Relaxed structures from a DFT study of interstitial O in In2O3 (Ia-3)

They can include metastable forms and reference structures, such as a clean host or a free molecule. Learned potentials proposed many of the starting structures, and made any amorphous part.

A periodic cell (In128O193, charge +2), relaxed in r2SCAN:
321
Lattice="10.1569 10.1569 -10.1569 -10.1569 10.1569 10.1569 10.1569 -10.1569 10.1569" pbc="T T T"
In 12.695 7.617 -7.61
In 7.611 7.652 -7.572
In 9.811 10.163 -7.618
O 11.255 6.64 -6.285
O 9.042 8.597 -6.271
O 6.628 6.271 -6.195
O 8.58 11.352 -6.196
In 12.697 5.423 -5.075
In 7.617 9.826 -5.061
In 10.159 7.62 -4.731
In 5.073 12.698 -4.729
O 8.585 6.278 -3.976
O 6.637 11.358 -3.956
O 3.954 6.651 -3.877
O 6.193 8.591 -3.874
O 6.279 3.964 -3.577
O 11.35 6.189 -3.514
O 8.955 9.037 -3.508
O 3.867 11.277 -3.505
In 4.739 5.076 -2.552
In 2.548 2.544 -2.545
In 12.702 2.54 -2.525
In 9.812 5.079 -2.539
In 14.889 5.077 -2.538
In 2.535 7.614 -2.532
In 7.617 7.615 -2.538
In 12.689 7.605 -2.54
In 5.415 10.16 -2.534
In 7.611 12.698 -2.534
In 4.728 15.24 -2.536
O 11.349 3.963 -1.563
O 6.28 6.178 -1.582
O 3.883 9.03 -1.573
O 8.952 11.271 -1.57
O 6.201 1.581 -1.208
O 16.354 1.568 -1.195
O 3.977 3.508 -1.209
O 14.12 3.508 -1.191
O 9.036 6.641 -1.198
O 11.259 8.573 -1.203
O 6.177 11.733 -1.197
O 3.906 13.668 -1.192
O 1.577 1.198 -1.123
O 11.719 1.202 -1.104
O 8.576 3.877 -1.133
O 3.512 6.271 -1.119
O 13.661 6.272 -1.114
O 6.646 8.957 -1.117
O 1.613 11.32 -1.13
O 3.489 16.435 -1.12
In 5.088 7.603 -0.351
In 10.149 2.544 -0.341
In 17.777 0.349 -0.002
In 7.617 0.351 0.002
In 2.546 4.726 -0.005
In 12.692 4.733 0.006
In 7.618 5.412 -0.001
In 2.567 9.777 0.007
In 7.612 10.501 -0.002
In 2.533 14.899 0.01
In 5.086 2.541 0.344
In 15.231 2.537 0.348
In 0.004 7.591 0.344
In 10.149 7.607 0.346
In 5.067 12.695 0.344
In 0.04 17.799 0.347
O 3.515 1.197 1.112
O 13.659 1.203 1.124
O 6.662 3.876 1.134
O 1.577 6.259 1.116
O 11.725 6.276 1.117
O 8.588 8.958 1.108
O 3.5 11.347 1.119
O 1.547 16.424 1.12
O -1.117 1.559 1.196
O 9.036 1.581 1.21
O 1.12 3.498 1.194
O 11.259 3.512 1.21
O 6.2 6.638 1.194
O 3.982 8.571 1.199
O 1.138 13.654 1.22
O -1.026 11.597 1.28
O 1.2 -1.111 1.571
O 11.341 -1.105 1.575
O 6.277 1.118 1.574
O 16.431 1.107 1.571
O 3.889 3.958 1.566
O 14.031 3.962 1.577
O -1.194 6.172 1.567
O 8.957 6.18 1.578
O 1.223 9.003 1.569
O 6.275 11.275 1.566
O 3.879 14.121 1.571
O -1.224 16.373 1.571
In 7.615 -2.538 2.537
In 4.733 -0.003 2.535
In 9.805 0.011 2.547
In 14.882 0.013 2.546
In 2.54 2.536 2.535
In 12.686 2.544 2.545
In 17.77 2.537 2.54
In 0.348 5.067 2.54
In 5.427 5.075 2.54
In -2.537 7.593 2.538
In 2.558 7.591 2.538
In 7.618 7.617 2.531
In 4.741 10.152 2.536
In 9.816 10.168 2.523
In 0.337 15.228 2.539
In 12.668 -2.516 2.55
In 7.615 2.539 2.559
In 10.497 5.079 2.551
In -0.277 10.064 2.601
In 2.57 12.69 2.567
In -2.464 12.521 2.684
O 6.27 -1.119 3.506
O 16.421 -1.109 3.526
O 1.194 1.114 3.505
O 11.344 1.125 3.525
O -1.202 3.959 3.509
O 3.89 6.181 3.513
O 14.049 6.207 3.494
O 6.281 9.038 3.497
O 1.232 11.258 3.531
O -1.201 14.074 3.474
O 3.872 16.345 3.505
O 8.959 3.967 3.579
O 11.258 -3.501 3.887
O 9.037 -1.562 3.887
O 3.957 1.563 3.875
O 14.11 1.578 3.889
O 6.194 3.514 3.908
O 16.346 3.508 3.886
O 1.123 6.641 3.883
O 11.286 6.657 3.868
O -1.118 8.541 3.9
O 9.042 8.603 3.862
O 8.593 11.367 3.949
O 3.987 11.719 3.889
O 6.198 13.671 3.88
O 6.647 -3.878 3.962
O 3.505 -1.203 3.961
O 13.655 -1.186 3.966
O 8.584 1.211 3.991
O 1.571 3.873 3.964
O 11.719 3.886 3.981
O -3.51 6.278 3.966
O 6.65 6.28 3.972
O 3.514 8.951 3.959
O 1.568 14.04 3.964
O -1.49 11.287 4.062
In 5.074 -2.547 4.73
In -0.009 2.54 4.73
In 5.076 7.618 4.727
In 15.213 -2.513 4.758
In 10.15 2.547 4.759
In 0.055 12.689 4.766
In 12.732 5.432 5.047
In 7.612 9.839 5.048
In 12.672 -4.726 5.097
In 7.611 -0.361 5.068
In 2.528 0.336 5.07
In 12.687 0.351 5.083
In -2.545 4.73 5.082
In 7.596 4.745 5.102
In 2.538 5.419 5.075
In -2.53 9.767 5.118
In 2.566 10.487 5.096
In -2.516 14.897 5.056
In 10.147 -2.533 5.43
In 5.055 2.531 5.417
In 0.008 7.593 5.44
In 10.189 7.667 5.377
In -5.073 12.702 5.401
In 5.086 12.707 5.427
O 8.586 -3.873 6.194
O 1.567 -1.202 6.195
O 11.719 -1.191 6.199
O 6.626 1.177 6.171
O 3.516 3.882 6.187
O 13.646 3.889 6.205
O -1.579 6.268 6.204
O 8.623 6.295 6.162
O 1.571 8.953 6.197
O -3.507 11.361 6.168
O 6.658 11.364 6.193
O 3.505 14.037 6.196
O 3.96 -3.509 6.275
O 6.195 -1.586 6.274
O 1.098 1.561 6.267
O 11.246 1.581 6.295
O -1.126 3.503 6.277
O 3.968 6.648 6.279
O -6.171 6.653 6.269
O -3.964 8.585 6.283
O 6.189 8.616 6.253
O 1.136 11.717 6.299
O -1.108 13.671 6.256
O 9.03 3.53 6.409
O 3.868 1.11 6.643
O 11.415 6.234 6.606
O 8.974 9.061 6.618
O -6.267 11.28 6.636
O 6.278 -6.189 6.651
O 11.347 -3.955 6.657
O 8.945 -1.095 6.668
O 6.287 3.949 6.695
O -3.896 3.962 6.655
O 1.202 6.181 6.658
O -1.188 9.02 6.671
O 3.89 11.281 6.654
In 9.916 5.15 7.514
In 7.623 7.668 7.54
In 7.622 -7.613 7.618
In 9.812 -5.083 7.62
In 7.616 -2.55 7.625
In 0.335 -0.005 7.62
In 5.396 -0.044 7.594
In 10.498 -0.012 7.622
In 2.502 2.539 7.586
In 7.581 2.456 7.583
In 12.683 2.544 7.607
In -0.358 5.074 7.621
In 4.725 5.079 7.616
In -7.581 7.65 7.602
In -2.543 7.609 7.634
In 2.535 7.618 7.613
In -4.729 10.169 7.617
In 0.346 10.152 7.628
In 5.429 10.175 7.616
In -2.535 12.694 7.598
O 6.271 6.279 8.528
O 11.361 -6.197 8.582
O 6.274 -3.968 8.591
O 3.871 -1.13 8.591
O 8.972 1.173 8.637
O 11.221 3.935 8.628
O 1.181 3.962 8.585
O -3.893 6.193 8.597
O -6.267 9.053 8.589
O 3.873 9.062 8.579
O -1.199 11.275 8.584
O 8.963 11.269 8.584
O 6.169 1.515 8.935
O 3.908 3.502 8.927
O 9.104 6.616 8.894
O 11.277 8.587 8.947
O 8.591 -6.283 9.043
O 9.04 -3.517 8.958
O 11.266 -1.57 8.967
O 6.649 -1.203 9.048
O 1.571 1.192 9.039
O -1.577 3.878 9.047
O 3.521 6.273 9.041
O -1.12 6.645 8.967
O 1.122 8.582 8.967
O 6.667 8.949 9.039
O -3.511 8.965 9.043
O 8.39 3.789 9.467
In 10.162 -7.621 9.812
In 5.077 -2.554 9.816
In -0.001 2.537 9.811
In -5.077 7.62 9.818
In 5.031 7.669 9.796
In 10.279 2.402 9.91
In 2.514 -0.375 10.147
In 2.523 4.746 10.147
In 7.594 5.794 10.118
In 7.617 -4.746 10.157
In 7.626 0.314 10.181
In -2.542 5.421 10.162
In -7.61 9.822 10.155
In 2.523 9.827 10.166
In 4.926 2.416 10.404
In -0.009 7.624 10.503
O 7.649 3.208 10.574
O 6.467 3.999 10.735
O 6.646 -6.286 11.273
O 8.589 -1.232 11.285
O 3.467 1.162 11.293
O -1.114 1.577 11.35
O -3.52 3.881 11.268
O 1.574 6.282 11.277
O 8.579 8.932 11.257
O -1.574 8.968 11.278
O 6.193 -3.52 11.356
O 3.976 -1.56 11.353
O 1.142 3.512 11.351
O -3.965 6.65 11.357
O 6.129 6.668 11.39
O -6.205 8.581 11.352
O 3.946 8.599 11.361
O 1.195 -1.121 11.725
O 6.276 1.205 11.72
O 3.945 3.947 11.699
O -1.197 6.199 11.728
In 5.425 -5.087 12.693
In 2.547 -2.535 12.683
In 4.738 -0.002 12.704
In -2.542 2.548 12.688
In 2.537 2.553 12.708
In -4.733 5.08 12.697
In 0.341 5.086 12.696
In 5.352 5.121 12.749
O 6.297 -1.092 13.653
O 1.204 1.122 13.661
O -1.194 3.967 13.66
O 3.845 6.217 13.687
O 6.222 3.504 13.911
O 3.979 1.587 14.023
O 3.517 -1.188 14.118
O 1.575 3.891 14.116
In 5.089 -2.532 14.883
In -0.002 2.546 14.888
In 2.546 0.36 15.229
In -2.538 4.739 15.234
O 1.583 -1.178 16.347
O 3.517 3.884 16.333
O 1.123 1.583 16.425
O -1.115 3.514 16.43
In 0.352 0.017 17.768

A periodic cell (In128O193, charge +1, net moment 1 μB), relaxed in r2SCAN:
321
Lattice="10.1569 10.1569 -10.1569 -10.1569 10.1569 10.1569 10.1569 -10.1569 10.1569" pbc="T T T"
In 9.814 10.162 -7.621
In 7.616 12.695 -7.618
O 11.27 6.654 -6.289
O 9.042 8.596 -6.284
O 6.651 6.273 -6.199
O 8.589 11.358 -6.195
In 12.695 5.429 -5.091
In 7.618 9.817 -5.08
In 10.161 7.639 -4.752
In 5.081 12.697 -4.739
O 8.578 6.29 -3.985
O 6.648 11.356 -3.964
O 3.965 6.645 -3.877
O 6.195 8.589 -3.878
O 6.276 3.956 -3.509
O 11.355 6.227 -3.537
O 8.96 9.045 -3.511
O 3.888 11.278 -3.496
In 9.806 5.129 -2.588
In 14.908 5.087 -2.553
In 4.724 15.229 -2.553
In 4.737 5.076 -2.537
In 2.548 7.613 -2.527
In 7.616 7.623 -2.539
In 5.43 10.159 -2.534
In 2.534 12.696 -2.532
O 11.429 4.048 -1.678
O 6.282 6.186 -1.566
O 3.885 9.041 -1.57
O 8.957 11.279 -1.571
O 11.789 1.215 -1.194
O 6.192 1.554 -1.198
O 16.35 1.568 -1.201
O 3.968 3.504 -1.198
O 14.138 3.518 -1.208
O 8.608 3.911 -1.171
O 9.038 6.655 -1.2
O 11.272 8.587 -1.2
O 6.197 11.731 -1.198
O 3.961 13.665 -1.203
O 1.576 1.194 -1.114
O 3.515 6.271 -1.109
O 13.678 6.289 -1.126
O 6.65 8.96 -1.113
O 1.568 11.352 -1.108
O 3.495 16.424 -1.129
In 10.277 2.646 -0.585
In 5.082 7.618 -0.346
In 7.546 0.287 -0.045
In 17.774 0.345 0
In 2.536 4.732 0.001
In 12.732 4.759 -0.007
In 7.621 5.409 0.004
In 2.541 9.811 0.003
In 7.619 10.503 0
In 2.534 14.887 -0.002
In 5.079 2.55 0.344
In 15.236 2.537 0.34
In 10.154 7.618 0.34
In 5.08 12.698 0.34
In -0.001 17.778 0.341
In 0 7.615 0.351
O 3.53 1.197 1.117
O 13.646 1.196 1.117
O 8.824 2.017 1.073
O 11.266 3.518 1.122
O 1.571 6.273 1.12
O 11.72 6.267 1.111
O 8.586 8.957 1.114
O 3.511 11.355 1.11
O 1.569 16.434 1.107
O 8.609 -1.085 1.175
O -1.12 1.571 1.199
O 1.12 3.502 1.202
O 6.648 3.867 1.151
O 6.2 6.648 1.192
O 3.964 8.583 1.198
O -1.118 11.725 1.199
O 1.114 13.665 1.197
O 9.971 1.322 1.253
O 11.383 -1.172 1.601
O 1.2 -1.109 1.564
O 6.305 1.099 1.573
O 16.424 1.116 1.567
O 3.881 3.966 1.571
O 14.032 3.953 1.569
O -1.198 6.193 1.578
O 8.953 6.184 1.567
O 1.196 9.04 1.572
O 6.278 11.277 1.567
O 3.882 14.121 1.564
O -1.199 16.354 1.568
In 17.775 -2.537 2.536
In 4.719 -0.011 2.541
In 14.893 -0.003 2.546
In 2.544 2.542 2.545
In 12.686 2.525 2.529
In 0.346 5.077 2.543
In 5.403 5.113 2.53
In 10.476 5.058 2.522
In -2.542 7.615 2.542
In 2.535 7.622 2.541
In 7.618 7.622 2.538
In 12.686 7.61 2.539
In -0.347 10.155 2.539
In 4.737 10.159 2.533
In 9.812 10.157 2.537
In 2.54 12.697 2.533
In 0.342 15.237 2.534
In 2.533 17.774 2.531
In 7.456 2.531 2.717
In 9.926 -0.231 2.788
O 6.269 -1.111 3.512
O 16.437 -1.117 3.51
O 1.202 1.119 3.506
O 8.923 3.925 3.523
O -1.196 3.962 3.508
O 3.874 6.206 3.514
O 14.028 6.183 3.502
O 6.276 9.044 3.507
O 1.197 11.274 3.5
O -1.199 14.119 3.503
O 3.879 16.355 3.499
O 11.386 1.078 3.583
O 11.28 -3.5 3.896
O 8.598 1.135 3.92
O 3.976 1.569 3.885
O 14.124 1.57 3.878
O 16.352 3.508 3.878
O 6.111 3.561 3.942
O 11.702 3.861 3.925
O 11.256 6.625 3.872
O 1.114 6.651 3.887
O -1.119 8.586 3.887
O 9.043 8.585 3.878
O 3.965 11.73 3.868
O 6.206 13.667 3.871
O 6.638 -3.882 3.963
O 8.985 -1.684 3.961
O 3.502 -1.198 3.96
O 13.676 -1.208 3.971
O 1.576 3.884 3.967
O -3.514 6.274 3.965
O 6.649 6.282 3.961
O 3.508 8.963 3.96
O -1.573 11.353 3.962
O 8.589 11.357 3.958
O 1.57 14.042 3.958
In 5.068 -2.543 4.735
In 15.246 -2.545 4.741
In 0 2.543 4.735
In 10.155 2.527 4.748
In 5.076 7.627 4.738
In 0 12.698 4.722
In 12.701 -4.742 5.085
In 7.591 -0.366 5.112
In 2.535 0.349 5.078
In 12.733 0.332 5.116
In -2.539 4.732 5.074
In 7.603 4.758 5.11
In 2.534 5.431 5.086
In 12.685 5.41 5.064
In -2.542 9.811 5.073
In 7.623 9.812 5.075
In 2.538 10.502 5.063
In -2.541 14.887 5.071
In 0 7.622 5.425
In 10.156 7.614 5.417
In -5.082 12.695 5.419
In 5.104 12.688 5.4
In 10.168 -2.587 5.486
In 5.039 2.545 5.472
O 8.58 -3.897 6.221
O 1.572 -1.184 6.193
O 11.725 -1.207 6.205
O 6.646 1.206 6.185
O 3.489 3.891 6.216
O 13.65 3.873 6.179
O -1.568 6.276 6.191
O 8.587 6.28 6.203
O 1.571 8.963 6.196
O -3.506 11.347 6.204
O 6.662 11.352 6.193
O 3.543 14.047 6.158
O 3.96 -3.506 6.273
O 6.182 -1.576 6.288
O 1.113 1.576 6.277
O 11.266 1.567 6.295
O -1.117 3.514 6.277
O 9.03 3.504 6.274
O -6.202 6.642 6.267
O 3.961 6.653 6.279
O -3.966 8.58 6.268
O 6.199 8.586 6.275
O 1.117 11.736 6.264
O -1.114 13.661 6.272
O 6.287 -6.197 6.643
O -3.886 3.963 6.643
O 11.349 6.183 6.637
O 8.962 9.039 6.646
O -6.279 11.271 6.642
O 3.903 11.262 6.615
O 11.364 -3.986 6.674
O 8.958 -1.121 6.663
O 3.871 1.114 6.663
O 6.268 3.964 6.673
O 1.194 6.207 6.66
O -1.204 9.052 6.661
In 9.808 -5.096 7.635
In 2.541 -2.528 7.612
In 7.617 -2.544 7.636
In 0.341 0.004 7.619
In 5.417 0.001 7.63
In 10.5 -0.003 7.632
In -2.54 2.543 7.616
In 2.524 2.541 7.631
In 7.614 2.54 7.629
In -0.345 5.081 7.62
In 4.726 5.087 7.632
In 9.812 5.078 7.624
In -2.548 7.599 7.598
In 2.542 7.624 7.622
In 7.621 7.624 7.623
In 12.686 7.611 7.606
In -4.755 10.141 7.592
In 0.353 10.158 7.606
In 5.43 10.155 7.613
In -2.543 12.695 7.61
In 2.603 12.705 7.558
O 11.357 -6.204 8.595
O 6.28 -3.964 8.593
O 3.879 -1.112 8.591
O 8.954 1.115 8.591
O 1.191 3.968 8.594
O 11.35 3.961 8.588
O -3.889 6.184 8.58
O 6.275 6.2 8.589
O -6.281 9.033 8.579
O 3.881 9.048 8.586
O 8.963 11.27 8.589
O -1.18 11.276 8.656
O 8.586 -6.284 9.05
O 9.045 -3.514 8.969
O 11.276 -1.576 8.965
O 6.647 -1.196 9.046
O 1.563 1.197 9.047
O 6.189 1.568 8.959
O 3.957 3.508 8.966
O -1.572 3.891 9.04
O 8.587 3.882 9.043
O 9.041 6.649 8.96
O -1.121 6.667 8.965
O 1.116 8.612 8.978
O 11.273 8.584 8.954
O -3.529 8.923 9.026
O 6.649 8.962 9.041
O 3.502 6.283 9.05
In 10.16 -7.625 9.819
In 5.08 -2.536 9.819
In -0.005 2.543 9.816
In 10.154 2.537 9.816
In -5.106 7.593 9.8
In 5.082 7.622 9.813
In 7.619 -4.738 10.165
In 2.535 -0.346 10.16
In 7.616 0.343 10.163
In 2.537 4.73 10.162
In -2.542 5.427 10.152
In 7.616 5.425 10.157
In -7.617 9.812 10.152
In 2.541 9.821 10.154
In 5.074 2.537 10.504
In 0.003 7.627 10.504
O 6.644 -6.278 11.274
O 8.585 -1.2 11.277
O 3.504 1.195 11.274
O -3.506 3.89 11.271
O 6.649 3.878 11.27
O 1.566 6.266 11.275
O -3.971 6.654 11.345
O -6.194 8.585 11.347
O 8.588 8.961 11.27
O 6.192 -3.512 11.358
O 3.955 -1.576 11.356
O -1.115 1.568 11.353
O 1.108 3.511 11.361
O 6.192 6.648 11.355
O 3.969 8.593 11.352
O 1.193 -1.123 11.728
O 6.272 1.113 11.727
O 3.88 3.961 11.731
O -1.202 6.24 11.728
In 5.421 -5.084 12.696
In 4.729 -0.004 12.694
In -2.533 2.542 12.689
In 2.536 2.54 12.696
In 7.616 2.536 12.693
In -4.738 5.073 12.696
In 0.343 5.091 12.702
In 5.43 5.072 12.693
In -2.579 7.618 12.686
In 2.58 7.581 12.695
O 6.27 -1.118 13.665
O 1.196 1.116 13.662
O -1.196 3.975 13.659
O 3.893 6.177 13.675
O 3.961 1.566 14.037
O 6.195 3.502 14.038
O 3.5 -1.205 14.117
O 1.569 3.884 14.122
In 5.07 -2.546 14.883
In 0.001 2.54 14.889
In 2.533 0.341 15.229
In -2.535 4.735 15.234
O 1.567 -1.202 16.344
O 1.117 1.567 16.432
O -1.111 3.504 16.431
O 3.511 3.876 16.356
In 0.344 -0.002 17.772
In -2.534 2.536 17.775
In 2.538 2.536 17.774

A periodic cell (In128O193), relaxed in r2SCAN:
321
Lattice="10.1569 10.1569 -10.1569 -10.1569 10.1569 10.1569 10.1569 -10.1569 10.1569" pbc="T T T"
In 9.81 10.16 -7.621
O 11.269 6.653 -6.286
O 9.041 8.593 -6.282
O 6.653 6.273 -6.198
O 8.583 11.357 -6.196
In 12.696 5.428 -5.088
In 7.616 9.816 -5.08
In 10.159 7.632 -4.746
In 5.075 12.697 -4.743
O 8.583 6.288 -3.978
O 6.647 11.356 -3.964
O 3.966 6.642 -3.875
O 6.197 8.587 -3.877
O 6.278 3.959 -3.51
O 11.357 6.218 -3.529
O 8.96 9.047 -3.512
O 3.888 11.278 -3.496
In 9.812 5.109 -2.571
In 2.54 2.535 -2.536
In 17.776 2.536 -2.537
In 4.74 5.073 -2.534
In 14.905 5.086 -2.549
In 2.547 7.611 -2.529
In 7.62 7.621 -2.538
In 5.429 10.158 -2.536
In 2.535 12.698 -2.533
In 4.729 15.234 -2.547
O 11.41 4.016 -1.648
O 6.281 6.191 -1.568
O 3.885 9.04 -1.57
O 8.958 11.276 -1.571
O 6.196 1.566 -1.198
O 16.346 1.569 -1.198
O 3.964 3.503 -1.194
O 14.139 3.525 -1.207
O 8.609 3.916 -1.171
O 9.042 6.663 -1.2
O 11.275 8.593 -1.201
O 6.196 11.73 -1.198
O 3.962 13.667 -1.201
O 1.569 1.193 -1.116
O 3.513 6.27 -1.108
O 13.677 6.291 -1.126
O 6.651 8.962 -1.115
O 1.569 11.353 -1.103
O 3.503 16.431 -1.123
In 10.258 2.605 -0.493
In 5.084 7.617 -0.345
In 7.603 0.329 -0.017
In 17.768 0.346 0.001
In 2.536 4.73 0.003
In 12.722 4.764 -0.002
In 7.626 5.407 0
In 2.541 9.81 0.003
In 7.619 10.503 0
In 2.538 14.892 -0.003
In 5.076 2.537 0.349
In 15.226 2.538 0.345
In 0 7.615 0.349
In 10.158 7.624 0.342
In 5.08 12.697 0.341
In -0.003 17.777 0.342
O 8.734 1.946 0.998
O 3.497 1.198 1.118
O 10.016 1.198 1.137
O 13.641 1.192 1.116
O 11.287 3.578 1.141
O 6.627 3.887 1.133
O 1.569 6.273 1.119
O 11.731 6.304 1.109
O 8.587 8.961 1.117
O 3.513 11.354 1.109
O 1.569 16.434 1.109
O -1.123 1.57 1.198
O 1.109 3.506 1.202
O 6.2 6.655 1.194
O 3.963 8.584 1.197
O -1.116 11.725 1.197
O 1.116 13.667 1.194
O 11.392 -1.201 1.602
O 1.194 -1.113 1.566
O 6.253 1.109 1.589
O 16.421 1.117 1.568
O 14.035 3.949 1.574
O 3.871 3.964 1.575
O -1.199 6.193 1.575
O 8.956 6.191 1.567
O 1.196 9.038 1.572
O 6.278 11.274 1.568
O 3.881 14.12 1.565
O -1.198 16.355 1.567
In 17.773 -2.537 2.536
In 4.717 -0.005 2.544
In 14.885 0 2.547
In 2.535 2.541 2.543
In 12.648 2.514 2.513
In 17.769 2.539 2.539
In 0.343 5.078 2.543
In 5.407 5.102 2.529
In 10.486 5.068 2.523
In 2.536 7.619 2.54
In 7.619 7.619 2.538
In 12.689 7.62 2.54
In -0.347 10.154 2.537
In 4.737 10.157 2.533
In 9.813 10.159 2.54
In 2.54 12.697 2.531
In 0.343 15.238 2.533
In 2.535 17.775 2.533
In 7.514 2.542 2.649
In 9.905 -0.176 2.706
O 6.265 -1.118 3.518
O 16.437 -1.116 3.509
O 1.192 1.118 3.509
O 8.938 3.947 3.528
O -1.199 3.963 3.508
O 3.875 6.202 3.512
O 14.032 6.191 3.505
O 6.277 9.044 3.508
O 1.198 11.273 3.491
O -1.198 14.119 3.495
O 3.879 16.354 3.502
O 11.389 1.071 3.598
O 11.282 -3.513 3.896
O 9.005 -1.653 3.939
O 8.598 1.154 3.921
O 3.958 1.573 3.89
O 14.121 1.573 3.874
O 6.14 3.544 3.919
O 16.354 3.51 3.881
O 11.707 3.864 3.941
O 11.263 6.635 3.876
O 1.114 6.65 3.885
O -1.118 8.584 3.881
O 9.043 8.585 3.88
O 3.967 11.73 3.866
O 6.204 13.664 3.874
O 6.64 -3.887 3.965
O 3.498 -1.198 3.962
O 13.679 -1.213 3.975
O 1.569 3.884 3.968
O -3.513 6.274 3.963
O 6.647 6.281 3.962
O 3.509 8.962 3.958
O -1.571 11.351 3.96
O 8.588 11.355 3.96
O 1.573 14.043 3.954
In 5.072 -2.54 4.735
In 15.245 -2.546 4.741
In -0.004 2.542 4.734
In 10.156 2.524 4.743
In 5.077 7.623 4.736
In 0.002 12.699 4.719
In 12.7 -4.744 5.087
In 7.603 -0.358 5.093
In 2.534 0.35 5.079
In 12.728 0.333 5.111
In -2.541 4.734 5.077
In 7.61 4.749 5.096
In 2.535 5.429 5.084
In 12.688 5.411 5.065
In -2.539 9.811 5.077
In 7.622 9.811 5.077
In 2.54 10.503 5.064
In -2.537 14.888 5.073
In -0.001 7.62 5.425
In 10.158 7.614 5.419
In -5.076 12.694 5.423
In 5.099 12.689 5.405
In 10.169 -2.572 5.465
In 5.054 2.544 5.451
O 8.585 -3.893 6.213
O 1.571 -1.187 6.193
O 11.73 -1.207 6.208
O 6.649 1.203 6.185
O 3.495 3.889 6.208
O 13.656 3.877 6.187
O -1.571 6.275 6.194
O 8.586 6.278 6.201
O 1.574 8.961 6.192
O -3.507 11.352 6.195
O 6.662 11.352 6.195
O 1.129 11.738 6.246
O 3.538 14.048 6.164
O 3.962 -3.504 6.273
O 6.189 -1.574 6.285
O 1.113 1.576 6.277
O 11.265 1.572 6.305
O -1.118 3.511 6.277
O 9.034 3.502 6.278
O -6.2 6.644 6.269
O 3.96 6.653 6.278
O -3.965 8.584 6.273
O 6.197 8.586 6.276
O -1.112 13.669 6.258
O 6.286 -6.196 6.644
O -3.887 3.962 6.645
O 11.352 6.187 6.642
O -1.196 9.042 6.648
O 8.962 9.038 6.647
O -6.276 11.27 6.648
O 3.905 11.267 6.616
O 11.362 -3.98 6.67
O 8.961 -1.118 6.66
O 3.876 1.117 6.659
O 6.27 3.964 6.664
O 1.194 6.201 6.656
In 9.81 -5.091 7.631
In 2.541 -2.529 7.614
In 7.62 -2.541 7.628
In 0.342 0.004 7.618
In 5.422 0.001 7.622
In 10.502 -0.002 7.629
In -2.542 2.542 7.615
In 2.53 2.541 7.625
In 7.616 2.54 7.623
In -0.347 5.082 7.62
In 4.728 5.085 7.626
In 9.812 5.077 7.619
In -2.54 7.614 7.611
In 2.537 7.624 7.625
In 7.619 7.622 7.621
In 12.693 7.614 7.61
In -4.736 10.155 7.612
In 0.358 10.166 7.602
In 5.423 10.155 7.616
In -2.53 12.696 7.613
In 2.588 12.708 7.57
O 11.355 -6.203 8.594
O 6.281 -3.961 8.59
O 3.882 -1.109 8.589
O 8.956 1.115 8.59
O 1.191 3.965 8.59
O 11.352 3.964 8.589
O -3.885 6.192 8.581
O 6.274 6.199 8.588
O -6.277 9.039 8.582
O 3.879 9.043 8.588
O -1.174 11.284 8.575
O 8.959 11.269 8.589
O 1.649 11.361 8.95
O 8.585 -6.281 9.047
O 9.043 -3.513 8.967
O 11.276 -1.575 8.965
O 6.649 -1.196 9.044
O 1.567 1.2 9.044
O 6.192 1.57 8.958
O 3.959 3.507 8.963
O -1.573 3.885 9.04
O 8.587 3.883 9.043
O 3.504 6.278 9.046
O 9.041 6.649 8.959
O -1.119 6.656 8.965
O 1.107 8.599 8.973
O 11.273 8.583 8.955
O -3.511 8.95 9.036
O 6.649 8.961 9.04
In 10.156 -7.624 9.817
In 5.081 -2.534 9.816
In -0.003 2.541 9.814
In 10.156 2.539 9.814
In -5.088 7.612 9.805
In 5.078 7.623 9.813
In 7.616 -4.737 10.163
In 2.538 -0.342 10.158
In 7.618 0.344 10.159
In 2.537 4.727 10.159
In -2.543 5.424 10.154
In 7.616 5.425 10.156
In -7.62 9.811 10.154
In 2.518 9.818 10.16
In 5.076 2.537 10.502
In -0.008 7.624 10.512
O 6.646 -6.277 11.273
O 8.584 -1.2 11.274
O 3.508 1.197 11.274
O -3.507 3.882 11.271
O 6.651 3.877 11.268
O 1.566 6.252 11.275
O -3.978 6.642 11.348
O -6.197 8.584 11.35
O -1.59 8.991 11.319
O 8.584 8.961 11.269
O 6.191 -3.511 11.356
O 3.963 -1.568 11.355
O -1.116 1.57 11.353
O 1.113 3.499 11.359
O 6.193 6.646 11.354
O 3.974 8.592 11.354
O 1.196 -1.105 11.727
O 6.274 1.114 11.726
O 3.883 3.96 11.729
O -1.204 6.205 11.731
In 5.416 -5.085 12.696
In 7.614 -2.542 12.698
In 4.733 -0.001 12.696
In -2.534 2.54 12.691
In 2.539 2.538 12.698
In 7.618 2.535 12.694
In -4.739 5.073 12.697
In 0.345 5.081 12.7
In 5.432 5.07 12.694
In -2.572 7.613 12.688
In 2.578 7.577 12.695
O 6.273 -1.117 13.666
O 1.198 1.115 13.669
O -1.194 3.965 13.665
O 3.895 6.172 13.677
O 3.964 1.568 14.039
O 6.197 3.503 14.037
O 3.505 -1.2 14.119
O 1.572 3.878 14.123
In 5.074 -2.543 14.888
In 0.002 2.538 14.892
In 2.539 0.343 15.235
In -2.533 4.734 15.235
O 1.569 -1.201 16.347
O 1.117 1.567 16.435
O -1.111 3.504 16.434
O 3.511 3.875 16.357
In 0.343 -0.002 17.773
